Relaxed surfaces of ZrCuH (P4/nmm)

Miller indices refer to the conventional cell with roughly a = 3.2 Å, c = 7.2 Å. A slab's termination, or an adsorbate's site, needn't be the most stable one. Unless it was free, the lattice is the bulk crystal's, which may come from another functional.

A (001) slab (4 Cu, 4 H and 4 Zr atoms), relaxed in RPBE with the first 5 atoms held:
12
Lattice="3.242 0 0 0 3.242 0 0 0 27.8254" pbc="T T F"
H 2.432 0.811 11.714
H 0.811 2.432 11.714
Zr 2.432 2.432 13.078
Cu 0.811 0.811 14.747
Cu 2.432 2.432 15.929
Cu 0.811 0.811 7.61
Cu 2.432 2.432 8.666
Zr 0.811 0.811 10.35
Zr 0.811 0.811 17.624
H 2.432 0.811 18.988
H 0.811 2.432 18.988
Zr 2.432 2.432 20.271

A (001) slab with H added as an adsorbate (16 Cu, 17 H and 16 Zr atoms), relaxed in RPBE with the first 32 atoms held:
49
Lattice="6.4841 0 0 0 6.4841 0 0 0 27.8254" pbc="T T F"
Cu 0.811 0.811 6.36
Cu 4.053 0.811 6.36
Cu 0.811 4.053 6.36
Cu 4.053 4.053 6.36
Cu 2.432 2.432 7.416
Cu 5.674 2.432 7.416
Cu 2.432 5.674 7.416
Cu 5.674 5.674 7.416
Zr 0.811 0.811 9.1
Zr 4.053 0.811 9.1
Zr 0.811 4.053 9.1
Zr 4.053 4.053 9.1
H 2.432 0.811 10.464
H 5.674 0.811 10.464
H 0.811 2.432 10.464
H 4.053 2.432 10.464
H 2.432 4.053 10.464
H 5.674 4.053 10.464
H 0.811 5.674 10.464
H 4.053 5.674 10.464
Zr 2.432 2.432 11.828
Zr 5.674 2.432 11.828
Zr 2.432 5.674 11.828
Zr 5.674 5.674 11.828
Cu 0.811 0.811 13.497
Cu 4.053 0.811 13.497
Cu 0.811 4.053 13.497
Cu 4.053 4.053 13.497
Cu 2.432 2.432 14.679
Cu 5.674 2.432 14.679
Cu 2.432 5.674 14.679
Cu 5.674 5.674 14.679
Zr 0.809 0.811 16.378
Zr 4.054 0.811 16.378
Zr 0.83 4.053 16.379
Zr 4.033 4.053 16.379
H 2.432 0.811 17.733
H 5.674 0.811 17.741
H 0.823 2.432 17.74
H 4.04 2.432 17.74
H 5.674 4.053 17.702
H 0.823 5.673 17.74
H 4.04 5.673 17.74
H 2.432 4.053 17.759
Zr 5.674 2.464 19.002
Zr 5.674 5.641 19.002
Zr 2.432 2.367 19.08
Zr 2.432 5.738 19.08
H 2.432 0.811 20.374

A (001) slab with H added as an adsorbate (16 Cu, 17 H and 16 Zr atoms), relaxed in RPBE with the first 32 atoms held:
49
Lattice="6.4841 0 0 0 6.4841 0 0 0 27.8254" pbc="T T F"
Cu 0.811 0.811 6.36
Cu 4.053 0.811 6.36
Cu 0.811 4.053 6.36
Cu 4.053 4.053 6.36
Cu 2.432 2.432 7.416
Cu 5.674 2.432 7.416
Cu 2.432 5.674 7.416
Cu 5.674 5.674 7.416
Zr 0.811 0.811 9.1
Zr 4.053 0.811 9.1
Zr 0.811 4.053 9.1
Zr 4.053 4.053 9.1
H 2.432 0.811 10.464
H 5.674 0.811 10.464
H 0.811 2.432 10.464
H 4.053 2.432 10.464
H 2.432 4.053 10.464
H 5.674 4.053 10.464
H 0.811 5.674 10.464
H 4.053 5.674 10.464
Zr 2.432 2.432 11.828
Zr 5.674 2.432 11.828
Zr 2.432 5.674 11.828
Zr 5.674 5.674 11.828
Cu 0.811 0.811 13.497
Cu 4.053 0.811 13.497
Cu 0.811 4.053 13.497
Cu 4.053 4.053 13.497
Cu 2.432 2.432 14.679
Cu 5.674 2.432 14.679
Cu 2.432 5.674 14.679
Cu 5.674 5.674 14.679
Zr 0.81 0.81 16.354
Zr 4.051 0.809 16.392
Zr 0.809 4.051 16.392
Zr 4.052 4.052 16.388
H 2.418 0.812 17.754
H 5.684 0.806 17.751
H 0.812 2.418 17.754
H 4.054 2.434 17.755
H 5.669 4.047 17.756
H 2.434 4.054 17.755
H 0.806 5.684 17.751
H 4.047 5.669 17.756
Zr 2.428 2.428 19.051
Zr 5.683 2.415 19.051
Zr 2.415 5.683 19.051
Zr 5.676 5.676 19.051
H 0.785 0.785 19.794

A (001) slab with N added as an adsorbate (16 Cu, 16 H, 1 N and 16 Zr atoms), relaxed in RPBE with the first 32 atoms held:
49
Lattice="6.4841 0 0 0 6.4841 0 0 0 27.8254" pbc="T T F"
Cu 0.811 0.811 6.36
Cu 4.053 0.811 6.36
Cu 0.811 4.053 6.36
Cu 4.053 4.053 6.36
Cu 2.432 2.432 7.416
Cu 5.674 2.432 7.416
Cu 2.432 5.674 7.416
Cu 5.674 5.674 7.416
Zr 0.811 0.811 9.1
Zr 4.053 0.811 9.1
Zr 0.811 4.053 9.1
Zr 4.053 4.053 9.1
H 2.432 0.811 10.464
H 5.674 0.811 10.464
H 0.811 2.432 10.464
H 4.053 2.432 10.464
H 2.432 4.053 10.464
H 5.674 4.053 10.464
H 0.811 5.674 10.464
H 4.053 5.674 10.464
Zr 2.432 2.432 11.828
Zr 5.674 2.432 11.828
Zr 2.432 5.674 11.828
Zr 5.674 5.674 11.828
Cu 0.811 0.811 13.497
Cu 4.053 0.811 13.497
Cu 0.811 4.053 13.497
Cu 4.053 4.053 13.497
Cu 2.432 2.432 14.679
Cu 5.674 2.432 14.679
Cu 2.432 5.674 14.679
Cu 5.674 5.674 14.679
Zr 0.811 0.811 16.24
Zr 4.053 0.811 16.395
Zr 0.811 4.053 16.395
Zr 4.053 4.053 16.403
H 2.424 0.811 17.65
H 5.682 0.811 17.65
H 0.811 2.424 17.65
H 0.811 5.682 17.65
H 4.053 2.427 17.777
H 2.427 4.053 17.777
H 5.678 4.053 17.777
H 4.053 5.678 17.777
Zr 2.34 2.34 19.042
Zr 5.765 2.34 19.042
Zr 2.34 5.765 19.042
Zr 5.765 5.765 19.042
N 0.811 0.811 19.657

A (001) slab (16 Cu, 16 H and 16 Zr atoms), relaxed in RPBE with the first 32 atoms held:
48
Lattice="6.4841 0 0 0 6.4841 0 0 0 27.8254" pbc="T T F"
Cu 0.811 0.811 6.36
Cu 4.053 0.811 6.36
Cu 0.811 4.053 6.36
Cu 4.053 4.053 6.36
Cu 2.432 2.432 7.416
Cu 5.674 2.432 7.416
Cu 2.432 5.674 7.416
Cu 5.674 5.674 7.416
Zr 0.811 0.811 9.1
Zr 4.053 0.811 9.1
Zr 0.811 4.053 9.1
Zr 4.053 4.053 9.1
H 2.432 0.811 10.464
H 5.674 0.811 10.464
H 0.811 2.432 10.464
H 4.053 2.432 10.464
H 2.432 4.053 10.464
H 5.674 4.053 10.464
H 0.811 5.674 10.464
H 4.053 5.674 10.464
Zr 2.432 2.432 11.828
Zr 5.674 2.432 11.828
Zr 2.432 5.674 11.828
Zr 5.674 5.674 11.828
Cu 0.811 0.811 13.497
Cu 4.053 0.811 13.497
Cu 0.811 4.053 13.497
Cu 4.053 4.053 13.497
Cu 2.432 2.432 14.679
Cu 5.674 2.432 14.679
Cu 2.432 5.674 14.679
Cu 5.674 5.674 14.679
Zr 0.811 0.811 16.38
Zr 4.053 0.811 16.38
Zr 0.811 4.053 16.38
Zr 4.053 4.053 16.38
H 2.432 0.811 17.744
H 5.674 0.811 17.744
H 0.811 2.432 17.744
H 4.053 2.432 17.744
H 2.432 4.053 17.744
H 5.674 4.053 17.744
H 0.811 5.674 17.744
H 4.053 5.674 17.744
Zr 2.431 2.431 19.032
Zr 5.674 2.431 19.032
Zr 2.431 5.674 19.032
Zr 5.674 5.674 19.032
